Relaxed structures from a DFT study of Ru on Co's site in Co (Fm-3m)

They can include metastable forms and reference structures, such as a clean host or a free molecule. Learned potentials proposed many of the starting structures, and made any amorphous part.

A periodic cell (Co107Ru, net moment 184.3 μB), relaxed in RPBE:
108
Lattice="0 -10.6665 0 -10.6665 0 0 0 0 -10.6665" pbc="T T T"
Co -7.117 -8.889 -8.895
Co -3.557 -8.889 -8.895
Ru -0.004 -8.889 -8.895
Co -8.862 -7.081 -8.895
Co -5.337 -7.111 -8.894
Co -1.812 -7.081 -8.894
Co -7.108 -5.326 -8.895
Co -3.567 -5.326 -8.894
Co -0.004 -5.336 -8.894
Co -8.893 -3.556 -8.894
Co -5.337 -3.556 -8.895
Co -1.782 -3.556 -8.894
Co -7.108 -1.785 -8.894
Co -3.567 -1.785 -8.895
Co -0.004 -1.776 -8.894
Co -8.862 -0.031 -8.895
Co -5.337 0 -8.894
Co -1.812 -0.031 -8.895
Co -8.862 -8.889 -7.086
Co -5.337 -8.889 -7.117
Co -1.812 -8.889 -7.086
Co -7.111 -7.107 -7.112
Co -3.564 -7.107 -7.112
Co -0.004 -7.081 -7.086
Co -8.888 -5.329 -7.112
Co -5.337 -5.33 -7.115
Co -1.786 -5.329 -7.112
Co -7.111 -3.556 -7.115
Co -3.563 -3.556 -7.115
Co -0.004 -3.556 -7.117
Co -8.888 -1.782 -7.112
Co -5.337 -1.781 -7.115
Co -1.786 -1.782 -7.112
Co -7.111 -0.005 -7.112
Co -3.564 -0.005 -7.112
Co -0.004 -0.031 -7.086
Co -7.108 -8.889 -5.332
Co -3.567 -8.889 -5.332
Co -0.004 -8.889 -5.341
Co -8.888 -7.107 -5.335
Co -5.337 -7.11 -5.336
Co -1.786 -7.107 -5.335
Co -7.112 -5.331 -5.336
Co -3.562 -5.331 -5.336
Co -0.004 -5.326 -5.332
Co -8.891 -3.556 -5.336
Co -5.337 -3.556 -5.337
Co -1.783 -3.556 -5.336
Co -7.112 -1.781 -5.336
Co -3.562 -1.781 -5.336
Co -0.004 -1.785 -5.332
Co -8.888 -0.005 -5.335
Co -5.337 -0.001 -5.336
Co -1.786 -0.005 -5.335
Co -8.893 -8.889 -3.561
Co -5.337 -8.889 -3.561
Co -1.782 -8.889 -3.561
Co -7.112 -7.11 -3.561
Co -3.563 -7.11 -3.561
Co -0.004 -7.111 -3.561
Co -8.891 -5.33 -3.561
Co -5.337 -5.331 -3.561
Co -1.783 -5.33 -3.561
Co -7.113 -3.556 -3.561
Co -3.561 -3.556 -3.561
Co -0.004 -3.556 -3.561
Co -8.891 -1.781 -3.561
Co -5.337 -1.78 -3.561
Co -1.783 -1.781 -3.561
Co -7.112 -0.001 -3.561
Co -3.563 -0.001 -3.561
Co -0.004 0 -3.561
Co -7.108 -8.889 -1.791
Co -3.567 -8.889 -1.791
Co -0.004 -8.889 -1.781
Co -8.888 -7.107 -1.788
Co -5.337 -7.11 -1.787
Co -1.786 -7.107 -1.788
Co -7.112 -5.331 -1.786
Co -3.562 -5.331 -1.786
Co -0.004 -5.326 -1.791
Co -8.891 -3.556 -1.787
Co -5.337 -3.556 -1.785
Co -1.783 -3.556 -1.787
Co -7.112 -1.781 -1.786
Co -3.562 -1.781 -1.786
Co -0.004 -1.785 -1.791
Co -8.888 -0.005 -1.788
Co -5.337 -0.001 -1.787
Co -1.786 -0.005 -1.788
Co -8.862 -8.889 -0.036
Co -5.337 -8.889 -0.006
Co -1.812 -8.889 -0.036
Co -7.111 -7.107 -0.01
Co -3.564 -7.107 -0.01
Co -0.004 -7.081 -0.036
Co -8.888 -5.329 -0.01
Co -5.337 -5.33 -0.007
Co -1.786 -5.329 -0.01
Co -7.112 -3.556 -0.007
Co -3.563 -3.556 -0.007
Co -0.004 -3.556 -0.006
Co -8.888 -1.782 -0.01
Co -5.337 -1.781 -0.007
Co -1.786 -1.782 -0.01
Co -7.111 -0.005 -0.01
Co -3.564 -0.005 -0.01
Co -0.004 -0.031 -0.036

A periodic cell (Co107Ru, net moment 182 μB), relaxed in RPBE:
108
Lattice="0 -10.6665 0 -10.6665 0 0 0 0 -10.6665" pbc="T T T"
Co -7.113 -8.889 -8.889
Co -3.553 -8.889 -8.889
Ru 0 -8.889 -8.889
Co -8.859 -7.081 -8.889
Co -5.333 -7.111 -8.889
Co -1.808 -7.081 -8.889
Co -7.104 -5.326 -8.889
Co -3.563 -5.326 -8.889
Co 0 -5.335 -8.889
Co -8.888 -3.555 -8.889
Co -5.333 -3.555 -8.889
Co -1.778 -3.555 -8.889
Co -7.104 -1.785 -8.889
Co -3.563 -1.785 -8.889
Co 0 -1.776 -8.889
Co -8.859 -0.03 -8.889
Co -5.333 0 -8.889
Co -1.808 -0.03 -8.889
Co -8.859 -8.889 -7.081
Co -5.333 -8.889 -7.111
Co -1.808 -8.889 -7.081
Co -7.107 -7.107 -7.107
Co -3.56 -7.107 -7.107
Co 0 -7.081 -7.081
Co -8.884 -5.329 -7.107
Co -5.333 -5.33 -7.11
Co -1.782 -5.329 -7.107
Co -7.108 -3.555 -7.11
Co -3.559 -3.555 -7.11
Co 0 -3.555 -7.111
Co -8.884 -1.782 -7.107
Co -5.333 -1.781 -7.11
Co -1.782 -1.782 -7.107
Co -7.107 -0.004 -7.107
Co -3.56 -0.004 -7.107
Co 0 -0.03 -7.081
Co -7.104 -8.889 -5.326
Co -3.563 -8.889 -5.326
Co 0 -8.889 -5.335
Co -8.884 -7.107 -5.329
Co -5.333 -7.11 -5.33
Co -1.782 -7.107 -5.329
Co -7.108 -5.33 -5.33
Co -3.558 -5.33 -5.33
Co 0 -5.326 -5.326
Co -8.888 -3.555 -5.33
Co -5.333 -3.555 -5.331
Co -1.779 -3.555 -5.33
Co -7.108 -1.781 -5.33
Co -3.558 -1.781 -5.33
Co 0 -1.785 -5.326
Co -8.884 -0.004 -5.329
Co -5.333 -0.001 -5.33
Co -1.782 -0.004 -5.329
Co -8.888 -8.889 -3.555
Co -5.333 -8.889 -3.555
Co -1.778 -8.889 -3.555
Co -7.108 -7.11 -3.555
Co -3.559 -7.11 -3.555
Co 0 -7.111 -3.555
Co -8.888 -5.33 -3.555
Co -5.333 -5.331 -3.555
Co -1.779 -5.33 -3.555
Co -7.109 -3.555 -3.555
Co -3.558 -3.555 -3.555
Co 0 -3.555 -3.555
Co -8.888 -1.781 -3.555
Co -5.333 -1.78 -3.555
Co -1.779 -1.781 -3.555
Co -7.108 -0.001 -3.555
Co -3.559 -0.001 -3.555
Co 0 0 -3.555
Co -7.104 -8.889 -1.785
Co -3.563 -8.889 -1.785
Co 0 -8.889 -1.776
Co -8.884 -7.107 -1.782
Co -5.333 -7.11 -1.781
Co -1.782 -7.107 -1.782
Co -7.108 -5.33 -1.781
Co -3.558 -5.33 -1.781
Co 0 -5.326 -1.785
Co -8.888 -3.555 -1.781
Co -5.333 -3.555 -1.78
Co -1.779 -3.555 -1.781
Co -7.108 -1.781 -1.781
Co -3.558 -1.781 -1.781
Co 0 -1.785 -1.785
Co -8.884 -0.004 -1.782
Co -5.333 -0.001 -1.781
Co -1.782 -0.004 -1.782
Co -8.859 -8.889 -0.03
Co -5.333 -8.889 0
Co -1.808 -8.889 -0.03
Co -7.107 -7.107 -0.004
Co -3.56 -7.107 -0.004
Co 0 -7.081 -0.03
Co -8.884 -5.329 -0.004
Co -5.333 -5.33 -0.001
Co -1.782 -5.329 -0.004
Co -7.108 -3.555 -0.001
Co -3.559 -3.555 -0.001
Co 0 -3.555 0
Co -8.884 -1.782 -0.004
Co -5.333 -1.781 -0.001
Co -1.782 -1.782 -0.004
Co -7.107 -0.004 -0.004
Co -3.56 -0.004 -0.004
Co 0 -0.03 -0.03

A periodic cell (Co107Ru, net moment 173.2 μB), relaxed in PBEsol:
108
Lattice="0 -10.3999 0 -10.3999 0 0 0 0 -10.3999" pbc="T T T"
Co -6.932 -8.667 -8.667
Co -3.468 -8.667 -8.667
Ru 0 -8.667 -8.667
Co -8.637 -6.904 -8.667
Co -5.2 -6.932 -8.667
Co -1.763 -6.904 -8.667
Co -6.926 -5.193 -8.667
Co -3.474 -5.193 -8.667
Co 0 -5.199 -8.667
Co -8.665 -3.467 -8.667
Co -5.2 -3.467 -8.667
Co -1.735 -3.467 -8.667
Co -6.926 -1.741 -8.667
Co -3.474 -1.741 -8.667
Co 0 -1.734 -8.667
Co -8.637 -0.029 -8.667
Co -5.2 -0.002 -8.667
Co -1.763 -0.029 -8.667
Co -8.637 -8.667 -6.904
Co -5.2 -8.667 -6.932
Co -1.763 -8.667 -6.904
Co -6.929 -6.929 -6.929
Co -3.471 -6.929 -6.929
Co 0 -6.904 -6.904
Co -8.663 -5.195 -6.929
Co -5.2 -5.197 -6.932
Co -1.737 -5.195 -6.929
Co -6.931 -3.467 -6.932
Co -3.469 -3.467 -6.932
Co 0 -3.467 -6.932
Co -8.663 -1.738 -6.929
Co -5.2 -1.736 -6.932
Co -1.737 -1.738 -6.929
Co -6.929 -0.004 -6.929
Co -3.471 -0.004 -6.929
Co 0 -0.029 -6.904
Co -6.926 -8.667 -5.193
Co -3.474 -8.667 -5.193
Co 0 -8.667 -5.199
Co -8.663 -6.929 -5.195
Co -5.2 -6.932 -5.197
Co -1.737 -6.929 -5.195
Co -6.931 -5.198 -5.198
Co -3.469 -5.198 -5.198
Co 0 -5.193 -5.193
Co -8.666 -3.467 -5.197
Co -5.2 -3.467 -5.198
Co -1.734 -3.467 -5.197
Co -6.931 -1.736 -5.198
Co -3.469 -1.736 -5.198
Co 0 -1.741 -5.193
Co -8.663 -0.004 -5.195
Co -5.2 -0.001 -5.197
Co -1.737 -0.004 -5.195
Co -8.665 -8.667 -3.467
Co -5.2 -8.667 -3.467
Co -1.735 -8.667 -3.467
Co -6.931 -6.932 -3.467
Co -3.469 -6.932 -3.467
Co 0 -6.932 -3.467
Co -8.666 -5.197 -3.467
Co -5.2 -5.198 -3.467
Co -1.734 -5.197 -3.467
Co -6.931 -3.467 -3.467
Co -3.469 -3.467 -3.467
Co 0 -3.467 -3.467
Co -8.666 -1.736 -3.467
Co -5.2 -1.735 -3.467
Co -1.734 -1.736 -3.467
Co -6.931 -0.001 -3.467
Co -3.469 -0.001 -3.467
Co 0 -0.002 -3.467
Co -6.926 -8.667 -1.741
Co -3.474 -8.667 -1.741
Co 0 -8.667 -1.734
Co -8.663 -6.929 -1.738
Co -5.2 -6.932 -1.736
Co -1.737 -6.929 -1.738
Co -6.931 -5.198 -1.736
Co -3.469 -5.198 -1.736
Co 0 -5.193 -1.741
Co -8.666 -3.467 -1.736
Co -5.2 -3.467 -1.735
Co -1.734 -3.467 -1.736
Co -6.931 -1.736 -1.736
Co -3.469 -1.736 -1.736
Co 0 -1.741 -1.741
Co -8.663 -0.004 -1.738
Co -5.2 -0.001 -1.736
Co -1.737 -0.004 -1.738
Co -8.637 -8.667 -0.029
Co -5.2 -8.667 -0.002
Co -1.763 -8.667 -0.029
Co -6.929 -6.929 -0.004
Co -3.471 -6.929 -0.004
Co 0 -6.904 -0.029
Co -8.663 -5.195 -0.004
Co -5.2 -5.197 -0.001
Co -1.737 -5.195 -0.004
Co -6.931 -3.467 -0.001
Co -3.469 -3.467 -0.001
Co 0 -3.467 -0.002
Co -8.663 -1.738 -0.004
Co -5.2 -1.736 -0.001
Co -1.737 -1.738 -0.004
Co -6.929 -0.004 -0.004
Co -3.471 -0.004 -0.004
Co 0 -0.029 -0.029
